Relaxed structures: Pnma SrCaSi(100) on Fd-3m Si(111)

2 cells of SrCaSi(100) on 7 of Si(111), with [011] along [2-31]; the film is strained by +3.5% and −3.4% in the plane and +0.3% along its normal. The learned potential PET-MAD placed the film on the substrate, for up to three pairs of terminations. DFT then relaxed up to 6 Å on each side of the interface, with the rest of the substrate held and the rest of the film rigid, and the same atoms of each slab alone.

The strained slab of Pnma SrCaSi(100) alone (24 Ca, 24 Si and 24 Sr atoms), relaxed in r2SCAN+rVV10:
72
Lattice="-1.9202 9.9774 0 -7.6806 -6.6516 0 0 0 38.4" pbc="T T F"
Sr -5.053 1.354 7.511
Sr -1.212 4.68 7.511
Ca -6.483 -4.759 8.158
Ca -2.643 -1.433 8.155
Si -5.81 -1.651 8.727
Si -1.97 1.675 8.728
Si -6.694 3.248 9.414
Si -2.855 6.576 9.414
Ca -7.702 0.531 9.893
Ca -3.862 3.858 9.892
Sr -4.172 -3.539 10.88
Sr -0.335 -0.218 10.88
Sr -8.199 -2.78 11.272
Sr -4.359 0.549 11.273
Ca -6.633 3.182 12.366
Ca -2.792 6.506 12.367
Si -7.529 0.339 12.966
Si -3.688 3.665 12.966
Si -6.567 -4.651 13.293
Si -2.727 -1.325 13.293
Ca -5.665 -1.832 13.944
Ca -1.825 1.494 13.944
Sr -9.144 2.192 14.99
Sr -5.303 5.518 14.99
Sr -5.128 1.43 15.312
Sr -1.287 4.756 15.312
Ca -6.686 -4.525 16.357
Ca -2.845 -1.199 16.357
Si -5.782 -1.708 17.007
Si -1.942 1.618 17.007
Si -6.742 3.283 17.339
Si -2.902 6.609 17.339
Ca -7.646 0.464 17.991
Ca -3.806 3.79 17.991
Sr -4.168 -3.56 19.036
Sr -0.328 -0.234 19.036
Sr -8.184 -2.801 19.356
Sr -4.344 0.524 19.356
Ca -6.626 3.158 20.402
Ca -2.786 6.484 20.402
Si -7.529 0.339 21.055
Si -3.688 3.665 21.055
Si -6.567 -4.651 21.383
Si -2.727 -1.325 21.383
Ca -5.665 -1.832 22.033
Ca -1.825 1.494 22.033
Sr -9.144 2.192 23.08
Sr -5.303 5.518 23.08
Sr -5.128 1.43 23.401
Sr -1.287 4.756 23.401
Ca -6.686 -4.525 24.446
Ca -2.845 -1.199 24.446
Si -5.782 -1.708 25.097
Si -1.942 1.618 25.097
Si -6.742 3.283 25.428
Si -2.902 6.609 25.428
Ca -7.647 0.449 26.008
Ca -3.807 3.775 26.008
Sr -4.159 -3.572 27.125
Sr -0.318 -0.246 27.125
Sr -8.183 -2.813 27.489
Sr -4.343 0.513 27.489
Ca -6.571 3.09 28.475
Ca -2.731 6.416 28.475
Si -7.572 0.367 28.97
Si -3.732 3.692 28.97
Si -6.544 -4.7 29.649
Si -2.704 -1.374 29.649
Ca -5.869 -1.611 30.194
Ca -2.029 1.715 30.194
Sr -9.219 2.256 30.869
Sr -5.379 5.581 30.869
